Relaxed crystal structures

SrAuAl3 (I4mm), relaxed in r2SCAN:
{"group": "I4mm", "cell": {"a": 4.349, "c": 11.317}, "sites": [["Sr", "2a", 0, 0, 0], ["Au", "2a", 0, 0, 0.3803], ["Al", "2a", 0, 0, 0.6085], ["Al", "4b", 0, 0.5, 0.2521]]}

SrZnAl2Ge (I4mm), relaxed in r2SCAN:
{"group": "I4mm", "cell": {"a": 4.34, "c": 10.902}, "sites": [["Sr", "2a", 0, 0, 0], ["Zn", "2a", 0, 0, 0.3759], ["Ge", "2a", 0, 0, 0.6087], ["Al", "4b", 0, 0.5, 0.2513]]}

SrAuAl2Si (I4mm), relaxed in r2SCAN:
{"group": "I4mm", "cell": {"a": 4.277, "c": 11.1}, "sites": [["Sr", "2a", 0, 0, 0], ["Au", "2a", 0, 0, 0.3724], ["Si", "2a", 0, 0, 0.602], ["Al", "4b", 0, 0.5, 0.2445]]}

Li2SrAuSb (I4mm), relaxed in r2SCAN:
{"group": "I4mm", "cell": {"a": 4.467, "c": 12.082}, "sites": [["Sr", "2a", 0, 0, 0], ["Au", "2a", 0, 0, 0.3727], ["Sb", "2a", 0, 0, 0.6074], ["Li", "4b", 0, 0.5, 0.2372]]}

SrIrSi2As (I4mm), relaxed in r2SCAN:
{"group": "I4mm", "cell": {"a": 4.33, "c": 10.114}, "sites": [["Sr", "2a", 0, 0, 0], ["Ir", "2a", 0, 0, 0.3377], ["As", "2a", 0, 0, 0.5841], ["Si", "4b", 0, 0.5, 0.2418]]}

SrPtSi2As (I4mm), relaxed in r2SCAN:
{"group": "I4mm", "cell": {"a": 4.436, "c": 9.917}, "sites": [["Sr", "2a", 0, 0, 0], ["Pt", "2a", 0, 0, 0.3387], ["As", "2a", 0, 0, 0.6017], ["Si", "4b", 0, 0.5, 0.2447]]}

SrPtGe2Sb (I4mm), relaxed in r2SCAN:
{"group": "I4mm", "cell": {"a": 4.693, "c": 10.353}, "sites": [["Sr", "2a", 0, 0, 0], ["Pt", "2a", 0, 0, 0.3347], ["Sb", "2a", 0, 0, 0.5917], ["Ge", "4b", 0, 0.5, 0.2473]]}

SrIrGeSb2 (I4mm), relaxed in r2SCAN:
{"group": "I4mm", "cell": {"a": 4.857, "c": 10.177}, "sites": [["Sr", "2a", 0, 0, 0], ["Ir", "2a", 0, 0, 0.3514], ["Ge", "2a", 0, 0, 0.5883], ["Sb", "4b", 0, 0.5, 0.2469]]}

SrPtGeSb2 (I4mm), relaxed in r2SCANh:
{"group": "I4mm", "cell": {"a": 4.987, "c": 9.848}, "sites": [["Sr", "2a", 0, 0, 0], ["Pt", "2a", 0, 0, 0.3583], ["Ge", "2a", 0, 0, 0.61], ["Sb", "4b", 0, 0.5, 0.2506]]}

SrPtSn2Sb (I4mm), relaxed in r2SCAN:
{"group": "I4mm", "cell": {"a": 4.954, "c": 10.865}, "sites": [["Sr", "2a", 0, 0, 0], ["Pt", "2a", 0, 0, 0.3318], ["Sb", "2a", 0, 0, 0.5743], ["Sn", "4b", 0, 0.5, 0.2397]]}

SrNiSn2Sb (I4mm), relaxed in r2SCAN:
{"group": "I4mm", "cell": {"a": 4.814, "c": 10.726}, "sites": [["Sr", "2a", 0, 0, 0], ["Ni", "2a", 0, 0, 0.3255], ["Sb", "2a", 0, 0, 0.5597], ["Sn", "4b", 0, 0.5, 0.2417]]}

SrPdPb2Bi (I4mm), relaxed in r2SCAN:
{"group": "I4mm", "cell": {"a": 5.128, "c": 11.331}, "sites": [["Sr", "2a", 0, 0, 0], ["Pd", "2a", 0, 0, 0.3216], ["Bi", "2a", 0, 0, 0.561], ["Pb", "4b", 0, 0.5, 0.2358]]}

SrPtGe2As (I4mm), relaxed in r2SCAN:
{"group": "I4mm", "cell": {"a": 4.57, "c": 9.987}, "sites": [["Sr", "2a", 0, 0, 0], ["Pt", "2a", 0, 0, 0.3431], ["As", "2a", 0, 0, 0.5954], ["Ge", "4b", 0, 0.5, 0.2428]]}

SrNiGe2As (I4mm), relaxed in r2SCAN:
{"group": "I4mm", "cell": {"a": 4.414, "c": 9.848}, "sites": [["Sr", "2a", 0, 0, 0], ["Ni", "2a", 0, 0, 0.3369], ["As", "2a", 0, 0, 0.5794], ["Ge", "4b", 0, 0.5, 0.2447]]}
